Relaxed structures: Fm-3m HfN(100) on P63mc BeO(11-20)

2 cells of HfN(100) on 1 of BeO(11-20), with [010] along [0001]; the film is strained by +3.2% and −3.3% in the plane and +0.3% along its normal. The learned potential PET-MAD placed the film on the substrate, for up to three pairs of terminations. DFT then relaxed up to 6 Å on each side of the interface, with the rest of the substrate held and the rest of the film rigid, and the same atoms of each slab alone.

The strained slab of Fm-3m HfN(100) alone (12 Hf and 12 N atoms), relaxed in r2SCAN+rVV10:
24
Lattice="4.3662 0 0 0 4.657 0 0 0 25.6" pbc="T T F"
N 2.501 1.168 7.098
N 0.318 3.496 7.098
Hf 0.318 1.168 7.264
Hf 2.501 3.496 7.264
N 0.318 1.168 9.354
N 2.501 3.497 9.354
Hf 2.501 1.169 9.469
Hf 0.318 3.497 9.469
Hf 0.317 1.17 11.609
Hf 2.501 3.498 11.609
N 2.501 1.169 11.739
N 0.317 3.498 11.739
N 0.317 1.17 13.925
Hf 2.5 1.17 13.925
Hf 0.317 3.498 13.925
N 2.5 3.498 13.925
Hf 0.317 1.17 16.177
N 2.501 1.169 16.196
N 0.318 3.498 16.196
Hf 2.5 3.499 16.177
Hf 2.503 1.169 18.336
Hf 0.32 3.498 18.336
N 0.32 1.17 18.545
N 2.503 3.498 18.545
